Relaxed structures from a DFT study of Rh on W's site in free-standing monolayer 2H-WSe2

They can include metastable forms and reference structures, such as a clean host or a free molecule. Learned potentials proposed many of the starting structures, and made any amorphous part.

A slab (RhSe72W35, charge -1), relaxed in HSE06:
108
Lattice="19.7233 0 0 -9.8616 17.0809 0 0 0 19" pbc="T T F"
Se 8.068 15.962 7.615
Se 9.862 1.895 7.849
Se 13.179 1.894 7.832
Se 16.534 1.889 7.847
Se 11.521 4.73 7.843
Se 14.825 4.733 7.84
Se -3.279 7.611 7.849
Se 9.87 7.566 7.837
Se 13.166 7.573 7.839
Se -4.933 10.446 7.842
Se 1.63 10.447 7.846
Se 4.913 10.417 7.826
Se 8.206 10.392 7.82
Se 11.525 10.404 7.832
Se 6.535 13.21 7.768
Se 9.887 13.197 7.774
Se -6.582 13.298 7.843
Se -0.021 13.294 7.842
Se 3.26 13.269 7.815
Se 1.628 16.13 7.833
Se 4.891 16.106 7.777
Se 6.552 1.902 7.883
Se 0.049 2.009 7.945
Se 4.926 4.74 7.884
Se 8.218 4.731 7.86
Se -1.612 4.798 7.888
Se 1.666 4.812 7.895
Se 0.004 7.626 7.865
Se 3.288 7.61 7.865
Se 6.569 7.57 7.851
Se -1.653 10.457 7.85
Se -3.312 13.304 7.863
Se -1.669 16.141 7.86
Se -4.982 16.152 7.879
Se 3.248 1.91 7.954
Se -8.411 16.168 8.043
W 8.231 14.115 9.376
W 4.924 14.216 9.444
W 6.596 16.989 9.385
W 6.557 0.001 9.535
W 9.861 -0.001 9.508
W 8.227 2.839 9.523
W 11.527 2.833 9.499
W 14.839 2.827 9.489
W -3.289 5.72 9.516
W 6.58 5.688 9.527
W 9.876 5.678 9.506
W 13.173 5.674 9.501
W -4.93 8.546 9.504
W 4.935 8.55 9.513
W 8.223 8.513 9.497
W 11.516 8.513 9.496
W -1.645 8.569 9.519
W 1.644 8.571 9.525
W 9.855 11.34 9.473
W -6.573 11.389 9.502
W -3.299 11.395 9.512
W -0.008 11.405 9.51
W 3.284 11.387 9.494
W 6.553 11.358 9.477
W 11.453 14.117 9.516
W -4.955 14.249 9.53
W -1.653 14.241 9.515
W 1.636 14.232 9.493
W 3.292 17.067 9.48
W -1.572 2.915 9.56
W 4.934 2.862 9.564
W 1.637 2.987 9.62
W 3.31 5.741 9.55
W 0.022 5.764 9.554
W -6.589 17.048 9.584
Rh 0.354 0.465 9.763
Se 8.393 16.143 10.878
Se 16.493 1.805 11.111
Se 13.188 1.879 11.146
Se 8.208 10.414 11.143
Se 11.501 10.414 11.148
Se 9.803 13.217 11.138
Se 3.3 13.294 11.14
Se 6.587 13.283 11.101
Se 4.97 16.11 11.103
Se 3.295 1.913 11.231
Se 6.59 1.897 11.199
Se 9.886 1.891 11.171
Se 8.238 4.74 11.178
Se 11.527 4.728 11.161
Se 14.812 4.715 11.163
Se -1.655 4.827 11.199
Se 4.95 4.767 11.211
Se -3.295 7.618 11.176
Se 3.303 7.647 11.194
Se 6.585 7.595 11.173
Se 9.872 7.577 11.161
Se 13.158 7.574 11.16
Se -0.003 7.658 11.201
Se -4.942 10.441 11.168
Se -1.652 10.466 11.176
Se 1.644 10.473 11.173
Se 4.932 10.452 11.164
Se -6.595 13.267 11.193
Se -3.3 13.291 11.175
Se 0.001 13.299 11.169
Se -8.233 16.077 11.218
Se -4.926 16.124 11.218
Se -1.64 16.134 11.178
Se 1.659 16.128 11.154
Se 1.678 4.885 11.252
Se 0.019 2.187 11.385

A slab (RhSe72W35, charge -1, net moment 2 μB), relaxed in HSE06:
108
Lattice="19.7233 0 0 -9.8616 17.0809 0 0 0 19" pbc="T T F"
Se -0.001 2.109 7.653
Se -1.664 4.815 7.804
Se 1.663 4.814 7.804
Se 3.306 1.863 7.858
Se 6.584 1.888 7.877
Se 9.862 1.896 7.88
Se 13.139 1.888 7.879
Se 16.417 1.863 7.86
Se 8.222 4.748 7.88
Se 11.502 4.748 7.881
Se 4.94 4.753 7.863
Se 14.783 4.753 7.864
Se -3.297 7.615 7.869
Se 0 7.628 7.853
Se 3.296 7.615 7.868
Se 6.582 7.605 7.889
Se 9.862 7.604 7.899
Se 13.141 7.605 7.89
Se -4.933 10.445 7.902
Se 4.934 10.445 7.902
Se -1.645 10.45 7.884
Se 1.645 10.45 7.884
Se 8.226 10.458 7.927
Se 11.497 10.458 7.927
Se -6.57 13.282 7.933
Se -3.284 13.279 7.908
Se 0 13.284 7.891
Se 3.285 13.28 7.908
Se 6.57 13.283 7.933
Se -4.901 16.096 7.896
Se -1.636 16.123 7.888
Se 1.637 16.123 7.889
Se 4.901 16.097 7.897
Se 9.862 13.325 8.001
Se -8.219 16.162 8.047
Se 8.218 16.163 8.047
W -1.653 2.905 9.414
W 1.654 2.904 9.413
W 9.862 0.001 9.546
W 8.22 2.847 9.539
W 11.504 2.847 9.54
W 4.933 2.852 9.521
W 14.79 2.852 9.522
W -3.289 5.713 9.516
W 0 5.712 9.481
W 3.288 5.713 9.515
W 6.575 5.697 9.537
W 9.862 5.694 9.546
W 13.148 5.697 9.538
W -1.644 8.547 9.532
W 1.644 8.547 9.532
W 4.928 8.54 9.55
W -4.928 8.54 9.55
W 8.217 8.542 9.565
W 11.507 8.542 9.565
W -6.56 11.376 9.585
W -3.278 11.38 9.562
W 0 11.386 9.55
W 3.278 11.38 9.562
W 6.56 11.376 9.585
W 9.862 11.385 9.607
W -4.91 14.218 9.586
W -1.633 14.23 9.558
W 1.634 14.23 9.558
W 4.91 14.218 9.587
W -6.474 17.072 9.586
W -3.27 17.072 9.552
W 3.27 17.073 9.553
W 6.473 17.072 9.587
W -8.137 14.218 9.651
W 8.138 14.218 9.652
Rh 9.863 16.494 9.824
Se 0 1.747 10.924
Se -1.626 4.734 11.143
Se 1.626 4.734 11.142
Se 3.246 1.939 11.155
Se 6.568 1.908 11.196
Se 9.861 1.904 11.203
Se 13.155 1.908 11.197
Se 16.478 1.939 11.156
Se 4.921 4.747 11.184
Se 8.214 4.744 11.2
Se 11.509 4.744 11.201
Se 14.803 4.747 11.185
Se -3.276 7.584 11.197
Se 0 7.578 11.178
Se 3.276 7.583 11.197
Se 6.567 7.581 11.211
Se 9.862 7.582 11.218
Se 13.156 7.581 11.212
Se -4.91 10.416 11.229
Se -1.634 10.424 11.212
Se 1.634 10.424 11.212
Se 4.91 10.416 11.229
Se 8.208 10.423 11.245
Se 11.515 10.423 11.245
Se -3.258 13.27 11.23
Se 0 13.277 11.22
Se 3.258 13.27 11.231
Se -1.629 16.134 11.214
Se 1.628 16.134 11.215
Se -6.511 13.236 11.281
Se 6.512 13.236 11.281
Se 9.862 13.275 11.278
Se -8.054 16.077 11.346
Se -4.863 16.12 11.255
Se 4.863 16.12 11.257
Se 8.055 16.077 11.347

A slab (RhSe72W35, charge -1, net moment 4 μB), relaxed in HSE06:
108
Lattice="19.7233 0 0 -9.8616 17.0809 0 0 0 19" pbc="T T F"
Se 6.573 1.896 7.84
Se 9.862 1.897 7.838
Se 13.15 1.896 7.84
Se 4.926 4.746 7.84
Se 8.216 4.742 7.84
Se 11.507 4.743 7.841
Se 14.797 4.746 7.841
Se -1.642 4.786 7.817
Se 1.642 4.785 7.817
Se -3.288 7.602 7.837
Se 0 7.608 7.839
Se 3.288 7.601 7.837
Se 6.573 7.589 7.839
Se 9.862 7.588 7.84
Se 13.15 7.589 7.839
Se -4.926 10.435 7.837
Se -1.641 10.441 7.836
Se 1.641 10.441 7.836
Se 4.926 10.435 7.837
Se 8.215 10.433 7.84
Se 11.508 10.433 7.84
Se -6.553 13.269 7.83
Se -3.276 13.277 7.838
Se 0 13.283 7.836
Se 3.275 13.277 7.838
Se 6.553 13.27 7.83
Se 9.862 13.274 7.842
Se -4.896 16.111 7.82
Se -1.637 16.129 7.838
Se 1.636 16.129 7.839
Se 4.895 16.111 7.82
Se -0.001 1.922 7.886
Se 3.272 1.891 7.856
Se 16.451 1.891 7.857
Se -8.167 16.112 7.852
Se 8.17 16.115 7.856
W 9.861 0 9.5
W 4.93 2.847 9.5
W 8.219 2.844 9.5
W 11.504 2.844 9.5
W 14.793 2.847 9.5
W -1.659 2.934 9.5
W 1.659 2.932 9.5
W -3.283 5.711 9.5
W 0 5.713 9.5
W 3.282 5.711 9.5
W 6.572 5.693 9.5
W 9.861 5.691 9.5
W 13.151 5.693 9.5
W -4.931 8.542 9.5
W 4.93 8.542 9.5
W 8.216 8.535 9.5
W 11.507 8.535 9.5
W -1.645 8.551 9.5
W 1.645 8.551 9.5
W -6.563 11.38 9.5
W -3.282 11.382 9.5
W 0 11.389 9.5
W 3.282 11.382 9.5
W 6.563 11.381 9.5
W 9.862 11.379 9.5
W -8.188 14.184 9.499
W -4.913 14.226 9.5
W -1.636 14.23 9.5
W 1.636 14.23 9.5
W 4.913 14.226 9.5
W 8.189 14.183 9.5
Rh 9.867 16.78 9.499
W -6.5 17.052 9.5
W -3.279 17.072 9.5
W 3.279 17.073 9.5
W 6.498 17.052 9.5
Se -0.001 1.922 11.114
Se 3.272 1.891 11.143
Se 16.451 1.891 11.143
Se -8.168 16.112 11.147
Se 8.171 16.115 11.143
Se 6.573 1.896 11.16
Se 9.861 1.898 11.162
Se 13.15 1.896 11.16
Se 4.926 4.746 11.159
Se 8.216 4.743 11.159
Se 11.507 4.743 11.159
Se 14.797 4.746 11.159
Se -1.642 4.786 11.183
Se 1.642 4.785 11.182
Se -3.288 7.602 11.163
Se 0 7.608 11.16
Se 3.288 7.601 11.163
Se 6.573 7.589 11.161
Se 9.861 7.589 11.16
Se 13.15 7.589 11.161
Se -4.926 10.435 11.163
Se -1.641 10.441 11.164
Se 1.641 10.441 11.164
Se 4.926 10.435 11.163
Se 8.215 10.433 11.159
Se 11.508 10.433 11.159
Se -6.554 13.269 11.169
Se -3.276 13.277 11.162
Se 0 13.283 11.165
Se 3.276 13.277 11.162
Se 6.554 13.269 11.169
Se 9.862 13.274 11.158
Se -4.896 16.111 11.18
Se -1.637 16.129 11.162
Se 1.636 16.129 11.162
Se 4.895 16.111 11.18

A slab (RhSe72W35, charge -1), relaxed in HSE06:
108
Lattice="19.7233 0 0 -9.8616 17.0809 0 0 0 19" pbc="T T F"
Se -0.001 2.109 7.654
Se -1.664 4.816 7.809
Se 1.664 4.815 7.809
Se 3.308 1.867 7.857
Se 6.583 1.892 7.88
Se 9.862 1.898 7.882
Se 13.141 1.892 7.881
Se 16.416 1.867 7.858
Se 8.222 4.749 7.884
Se 11.502 4.749 7.884
Se 4.94 4.756 7.865
Se 14.784 4.757 7.865
Se -3.295 7.617 7.872
Se 0 7.63 7.857
Se 3.295 7.616 7.872
Se 6.581 7.604 7.893
Se 9.862 7.604 7.902
Se 13.142 7.605 7.893
Se -4.931 10.444 7.904
Se 4.932 10.444 7.904
Se -1.644 10.452 7.888
Se 1.645 10.452 7.888
Se 8.226 10.456 7.927
Se 11.498 10.456 7.927
Se -6.566 13.277 7.93
Se -3.283 13.281 7.908
Se 0.001 13.286 7.893
Se 3.284 13.281 7.909
Se 6.567 13.277 7.93
Se -4.904 16.099 7.898
Se -1.637 16.126 7.89
Se 1.638 16.126 7.89
Se 4.905 16.099 7.898
Se 9.862 13.321 7.999
Se -8.213 16.151 8.038
Se 8.213 16.152 8.037
W -1.65 2.901 9.415
W 1.65 2.899 9.415
W 9.862 0.003 9.549
W 8.22 2.848 9.542
W 11.504 2.848 9.542
W 4.931 2.857 9.523
W 14.792 2.857 9.523
W -3.29 5.715 9.52
W 0 5.715 9.486
W 3.29 5.715 9.52
W 6.574 5.697 9.541
W 9.862 5.695 9.55
W 13.149 5.697 9.541
W -1.643 8.549 9.537
W 1.643 8.549 9.537
W 3.381 0 9.581
W 16.343 0.001 9.582
W -4.926 8.541 9.554
W 4.927 8.54 9.554
W 8.217 8.542 9.568
W 11.507 8.542 9.568
W -6.558 11.374 9.586
W -3.278 11.382 9.564
W 0 11.389 9.554
W 3.279 11.381 9.564
W 6.559 11.374 9.586
W 9.862 11.383 9.607
W -8.133 14.214 9.648
W -4.911 14.217 9.586
W -1.633 14.233 9.56
W 1.635 14.233 9.56
W 4.912 14.218 9.586
W 8.134 14.214 9.648
W -3.273 17.076 9.553
W 3.274 17.076 9.554
Rh 9.863 16.469 9.811
Se -0.001 1.721 10.898
Se -1.626 4.734 11.144
Se 1.626 4.733 11.144
Se 3.247 1.936 11.159
Se 6.566 1.911 11.198
Se 9.862 1.905 11.206
Se 13.157 1.911 11.198
Se 16.476 1.937 11.159
Se 4.92 4.749 11.189
Se 8.214 4.744 11.204
Se 11.509 4.744 11.204
Se 14.803 4.749 11.189
Se -3.275 7.585 11.202
Se 0 7.579 11.184
Se 3.275 7.585 11.202
Se 6.567 7.582 11.215
Se 9.862 7.582 11.221
Se 13.157 7.582 11.215
Se -4.909 10.417 11.231
Se -1.633 10.427 11.216
Se 1.634 10.427 11.216
Se 4.909 10.417 11.231
Se 8.208 10.423 11.247
Se 11.515 10.423 11.247
Se -3.258 13.273 11.232
Se 0.001 13.281 11.222
Se 3.259 13.273 11.232
Se -1.631 16.137 11.216
Se 1.631 16.137 11.216
Se -6.51 13.235 11.281
Se 6.511 13.235 11.281
Se 9.862 13.275 11.274
Se -8.054 16.071 11.345
Se -4.872 16.124 11.25
Se 4.873 16.124 11.251
Se 8.056 16.071 11.346

A slab (RhSe72W35, charge -2, net moment 1 μB), relaxed in r2SCAN+rVV10:
108
Lattice="19.7951 0 0 -9.8975 17.143 0 0 0 19" pbc="T T F"
Se 8.109 16.093 7.65
Se 13.19 1.905 7.842
Se 16.521 1.932 7.841
Se 4.935 10.461 7.846
Se 8.239 10.453 7.84
Se 3.275 13.319 7.832
Se 6.567 13.288 7.79
Se 9.931 13.298 7.821
Se 1.632 16.186 7.848
Se 4.899 16.177 7.789
Se 6.572 1.9 7.905
Se 9.883 1.901 7.868
Se 4.932 4.745 7.905
Se -1.632 4.816 7.868
Se 1.652 4.785 7.908
Se 8.235 4.752 7.878
Se 11.545 4.759 7.859
Se 14.854 4.77 7.857
Se -3.294 7.632 7.864
Se 0.004 7.633 7.885
Se 3.295 7.622 7.88
Se 6.588 7.603 7.869
Se 9.896 7.608 7.857
Se 13.201 7.615 7.856
Se -4.941 10.476 7.862
Se -1.649 10.482 7.866
Se 1.641 10.475 7.862
Se 11.561 10.464 7.856
Se -6.562 13.327 7.86
Se -3.298 13.336 7.885
Se -0.01 13.332 7.86
Se -4.952 16.188 7.903
Se -1.658 16.189 7.879
Se -0.026 1.931 8.015
Se 3.255 1.886 7.983
Se -8.305 16.165 8.04
W 8.245 14.233 9.402
W 6.574 17.118 9.402
W 8.245 2.85 9.546
W 11.547 2.852 9.518
W 14.844 2.85 9.504
W -3.295 5.736 9.532
W 6.593 5.711 9.547
W 9.898 5.709 9.526
W 13.199 5.712 9.519
W -4.949 8.573 9.524
W -1.652 8.589 9.537
W 1.652 8.59 9.543
W 4.947 8.579 9.531
W 8.244 8.561 9.518
W 11.55 8.561 9.519
W -6.581 11.428 9.528
W -3.293 11.422 9.536
W 0 11.434 9.53
W 3.295 11.428 9.514
W 6.58 11.417 9.498
W 9.887 11.41 9.501
W -1.64 14.282 9.54
W 1.646 14.282 9.513
W 4.939 14.278 9.464
W 0.003 17.137 9.53
W 3.29 17.132 9.498
W 4.945 2.857 9.588
W -1.708 2.969 9.567
W 1.614 2.965 9.635
W 3.302 5.744 9.567
W 0.004 5.751 9.568
W 11.575 14.149 9.557
W -4.936 14.279 9.564
W -6.549 17.065 9.628
W -3.287 17.132 9.564
Rh 0.581 0.379 9.786
Se 8.434 16.28 10.876
Se 16.488 1.848 11.145
Se 6.613 13.357 11.123
Se 4.981 16.183 11.126
Se 6.611 1.9 11.227
Se 9.91 1.9 11.194
Se 13.203 1.892 11.17
Se 14.845 4.749 11.179
Se -1.672 4.837 11.245
Se 4.954 4.777 11.229
Se 8.255 4.762 11.201
Se 11.553 4.756 11.183
Se -3.309 7.635 11.196
Se 6.601 7.627 11.195
Se 9.898 7.618 11.184
Se 13.195 7.613 11.185
Se -0.004 7.662 11.214
Se 3.308 7.658 11.214
Se -4.947 10.466 11.195
Se -1.645 10.486 11.202
Se 1.656 10.498 11.196
Se 4.951 10.494 11.183
Se 8.236 10.472 11.169
Se 11.538 10.469 11.175
Se -6.566 13.285 11.242
Se -3.279 13.317 11.208
Se 0.016 13.335 11.195
Se 3.316 13.343 11.163
Se 9.842 13.314 11.156
Se -1.622 16.182 11.211
Se 1.667 16.184 11.18
Se 3.299 1.907 11.256
Se 1.662 4.86 11.271
Se -8.141 16.063 11.316
Se -4.884 16.159 11.265
Se -0.04 2.114 11.35

A slab (RhSe72W35, charge +2, net moment 1 μB), relaxed in HSE06:
108
Lattice="19.7233 0 0 -9.8616 17.0809 0 0 0 19" pbc="T T F"
Se 3.27 1.898 7.844
Se 6.567 1.899 7.839
Se 9.862 1.899 7.834
Se 13.156 1.9 7.839
Se 16.453 1.898 7.843
Se 0 1.999 7.839
Se 4.93 4.746 7.834
Se 8.217 4.739 7.837
Se 11.506 4.739 7.837
Se 14.794 4.747 7.834
Se -1.647 4.801 7.827
Se 1.648 4.801 7.827
Se -3.291 7.608 7.836
Se 0 7.624 7.833
Se 3.291 7.608 7.836
Se 6.573 7.582 7.834
Se 9.862 7.577 7.835
Se 13.15 7.582 7.834
Se -4.933 10.438 7.836
Se 4.933 10.437 7.836
Se 8.212 10.412 7.836
Se 11.512 10.413 7.836
Se -1.645 10.453 7.835
Se 1.645 10.453 7.835
Se 9.862 13.229 7.828
Se -6.56 13.271 7.811
Se -3.29 13.29 7.841
Se 0 13.295 7.835
Se 3.29 13.29 7.841
Se 6.561 13.27 7.81
Se -4.938 16.124 7.824
Se -1.648 16.139 7.839
Se 1.648 16.139 7.839
Se 4.938 16.124 7.824
Se -8.287 16.127 7.922
Se 8.286 16.127 7.921
W 6.557 0 9.5
W 9.862 0.008 9.5
W 13.167 0 9.5
Rh -0.001 0.204 9.5
W 8.217 2.842 9.5
W 11.507 2.842 9.5
W -1.633 2.915 9.5
W 1.634 2.916 9.5
W 4.919 2.851 9.5
W 14.804 2.851 9.5
W -3.295 5.709 9.5
W 0 5.732 9.5
W 3.295 5.709 9.5
W 6.571 5.687 9.5
W 9.862 5.685 9.5
W 13.152 5.688 9.5
W 4.937 8.542 9.5
W 8.216 8.522 9.5
W 11.508 8.522 9.5
W 14.786 8.542 9.5
W -1.646 8.558 9.5
W 1.646 8.557 9.5
W 9.862 11.35 9.5
W -3.292 11.39 9.5
W 0 11.4 9.5
W 3.293 11.39 9.5
W 6.576 11.386 9.5
W 13.147 11.386 9.5
W 8.207 14.13 9.5
W 11.516 14.13 9.5
W -4.947 14.238 9.5
W -1.643 14.241 9.5
W 1.644 14.242 9.5
W 4.948 14.238 9.5
W -6.56 17.066 9.5
W 6.56 17.066 9.5
Se -8.287 16.127 11.078
Se 8.286 16.127 11.079
Se 3.27 1.898 11.156
Se 6.567 1.899 11.162
Se 9.862 1.899 11.166
Se 13.157 1.899 11.161
Se 16.453 1.898 11.156
Se 0 1.999 11.161
Se 4.93 4.746 11.166
Se 8.217 4.739 11.164
Se 11.506 4.739 11.164
Se 14.794 4.746 11.166
Se -1.647 4.801 11.173
Se 1.647 4.801 11.173
Se -3.291 7.608 11.164
Se 0 7.624 11.167
Se 3.291 7.608 11.164
Se 6.573 7.582 11.166
Se 9.862 7.577 11.165
Se 13.15 7.582 11.166
Se -4.933 10.438 11.164
Se 4.933 10.437 11.164
Se 8.212 10.412 11.164
Se 11.512 10.413 11.164
Se -1.645 10.453 11.165
Se 1.645 10.453 11.164
Se 9.862 13.229 11.172
Se -6.561 13.271 11.19
Se -3.29 13.29 11.159
Se 0 13.295 11.165
Se 3.29 13.29 11.159
Se 6.56 13.27 11.19
Se -4.938 16.124 11.176
Se -1.648 16.139 11.161
Se 1.649 16.139 11.161
Se 4.938 16.124 11.176

A slab (RhSe72W35, charge +1), relaxed in HSE06:
108
Lattice="19.7233 0 0 -9.8616 17.0809 0 0 0 19" pbc="T T F"
Se 0 2.195 7.644
Se -1.665 4.834 7.848
Se 1.665 4.837 7.847
Se 3.268 1.859 7.882
Se 6.571 1.885 7.902
Se 9.861 1.891 7.908
Se 13.151 1.884 7.902
Se 16.454 1.86 7.883
Se 4.934 4.742 7.894
Se 8.218 4.739 7.908
Se 11.503 4.739 7.907
Se 14.788 4.741 7.894
Se -3.299 7.618 7.903
Se -0.001 7.641 7.887
Se 3.298 7.618 7.904
Se 6.579 7.592 7.918
Se 9.861 7.588 7.924
Se 13.142 7.592 7.917
Se -4.939 10.442 7.932
Se 4.938 10.442 7.933
Se 8.224 10.436 7.947
Se 11.497 10.436 7.947
Se -1.648 10.455 7.918
Se 1.647 10.455 7.918
Se -3.291 13.28 7.933
Se -0.001 13.288 7.923
Se 3.289 13.28 7.933
Se -4.923 16.1 7.932
Se -1.645 16.125 7.919
Se 1.644 16.124 7.919
Se 4.922 16.1 7.933
Se -6.583 13.275 7.957
Se 6.581 13.275 7.958
Se 9.86 13.287 8.003
Se -8.257 16.138 8.045
Se 8.256 16.138 8.046
W 1.618 2.915 9.447
W 4.915 2.836 9.548
W 14.807 2.835 9.549
W -1.621 2.914 9.451
W -0.001 5.731 9.522
W 6.574 -0.001 9.58
W 9.861 0 9.576
W 13.148 -0.001 9.581
W 8.212 2.838 9.568
W 11.51 2.839 9.568
W -3.296 5.712 9.552
W 3.295 5.713 9.553
W 6.571 5.685 9.568
W 9.861 5.682 9.575
W 13.151 5.685 9.568
W 4.934 8.537 9.583
W 8.217 8.527 9.594
W 11.505 8.527 9.593
W 14.788 8.537 9.582
W -1.647 8.552 9.569
W 1.645 8.552 9.57
W -3.287 11.384 9.593
W -0.001 11.391 9.585
W 3.286 11.385 9.594
W 6.573 11.371 9.612
W 9.861 11.366 9.628
W 13.149 11.371 9.611
W -4.925 14.217 9.61
W -1.643 14.232 9.589
W 1.642 14.232 9.589
W 4.923 14.216 9.611
W -6.563 17.037 9.596
W 6.562 17.038 9.597
W -8.186 14.204 9.666
W 8.184 14.205 9.667
Rh 9.861 16.738 9.842
Se -0.001 1.861 11.035
Se 3.219 1.919 11.177
Se 6.555 1.904 11.228
Se 9.861 1.9 11.233
Se 13.166 1.904 11.229
Se 16.501 1.92 11.179
Se 4.918 4.73 11.218
Se 8.212 4.733 11.232
Se 11.51 4.733 11.232
Se 14.804 4.731 11.217
Se -1.632 4.757 11.179
Se 1.631 4.756 11.179
Se -3.284 7.589 11.234
Se -0.001 7.594 11.222
Se 3.282 7.589 11.234
Se 6.568 7.569 11.245
Se 9.861 7.567 11.25
Se 13.154 7.57 11.244
Se -1.64 10.433 11.247
Se 1.638 10.433 11.247
Se -1.64 16.137 11.244
Se 1.638 16.137 11.244
Se -4.92 10.418 11.259
Se 4.919 10.418 11.26
Se 8.21 10.406 11.275
Se 11.512 10.406 11.274
Se -6.533 13.239 11.298
Se 6.532 13.239 11.299
Se 9.861 13.243 11.31
Se -3.271 13.276 11.262
Se -0.001 13.284 11.252
Se 3.269 13.276 11.263
Se -4.903 16.126 11.263
Se 4.902 16.126 11.263
Se -8.122 16.065 11.355
Se 8.121 16.065 11.356

A slab (RhSe72W35, charge +1), relaxed in HSE06:
108
Lattice="19.7233 0 0 -9.8616 17.0809 0 0 0 19" pbc="T T F"
Se 3.257 1.893 7.847
Se 6.559 1.894 7.84
Se 9.862 1.891 7.836
Se 13.165 1.893 7.841
Se 16.466 1.892 7.848
Se 0 2.052 7.816
Se 4.925 4.741 7.834
Se 8.214 4.73 7.838
Se 11.509 4.729 7.838
Se 14.798 4.741 7.833
Se -1.649 4.816 7.828
Se 1.65 4.817 7.828
Se -3.291 7.614 7.834
Se 0 7.635 7.83
Se 3.292 7.615 7.835
Se 6.569 7.574 7.836
Se 9.861 7.564 7.834
Se 13.154 7.573 7.834
Se -4.936 10.439 7.833
Se 4.936 10.44 7.835
Se 8.206 10.394 7.839
Se 11.517 10.394 7.838
Se -1.646 10.46 7.835
Se 1.647 10.46 7.836
Se 9.861 13.17 7.803
Se -6.587 13.273 7.817
Se -3.301 13.293 7.843
Se 0 13.299 7.835
Se 3.302 13.293 7.844
Se 6.587 13.274 7.819
Se -4.96 16.124 7.826
Se -1.656 16.137 7.842
Se 1.656 16.137 7.842
Se 4.96 16.124 7.828
Se -8.345 16.123 7.945
Se 8.347 16.124 7.947
W 9.861 0.003 9.5
Rh 0.002 0.307 9.5
W 4.911 2.847 9.5
W 8.214 2.834 9.5
W 11.51 2.834 9.5
W 14.812 2.847 9.5
W -1.625 2.931 9.5
W 1.626 2.931 9.499
W -3.297 5.718 9.498
W 0 5.748 9.499
W 3.297 5.718 9.499
W 6.567 5.679 9.5
W 9.862 5.674 9.499
W 13.157 5.678 9.499
W 4.936 8.544 9.5
W 8.215 8.504 9.5
W 11.508 8.504 9.499
W 14.787 8.544 9.498
W -1.646 8.564 9.498
W 1.646 8.564 9.499
W 9.862 11.324 9.5
W -3.298 11.391 9.498
W 0 11.405 9.499
W 3.298 11.391 9.5
W 6.574 11.381 9.5
W 13.15 11.381 9.498
W 8.276 14.09 9.501
W 11.448 14.089 9.5
W -4.961 14.24 9.499
W -1.649 14.24 9.499
W 1.648 14.239 9.5
W 4.96 14.24 9.501
W -6.589 17.056 9.5
W -3.318 17.077 9.5
W 3.317 17.077 9.501
W 6.589 17.056 9.501
Se -8.345 16.123 11.054
Se 8.347 16.124 11.055
Se 3.257 1.893 11.152
Se 6.558 1.894 11.159
Se 9.861 1.892 11.165
Se 13.165 1.894 11.16
Se 16.467 1.893 11.152
Se 0 2.053 11.184
Se 4.925 4.742 11.165
Se 8.215 4.73 11.161
Se 11.509 4.73 11.161
Se 14.799 4.742 11.164
Se -1.649 4.817 11.17
Se 1.649 4.817 11.17
Se -3.292 7.615 11.162
Se 0 7.635 11.166
Se 3.291 7.615 11.163
Se 6.569 7.574 11.164
Se 9.862 7.565 11.165
Se 13.155 7.574 11.162
Se -4.936 10.439 11.163
Se 4.936 10.439 11.165
Se 8.207 10.394 11.161
Se 11.518 10.393 11.16
Se -1.647 10.459 11.161
Se 1.646 10.459 11.162
Se 9.862 13.17 11.197
Se -6.586 13.272 11.181
Se -3.302 13.292 11.155
Se -0.001 13.298 11.164
Se 3.301 13.292 11.157
Se 6.587 13.273 11.183
Se -4.96 16.123 11.173
Se -1.656 16.136 11.158
Se 1.655 16.137 11.159
Se 4.96 16.124 11.174
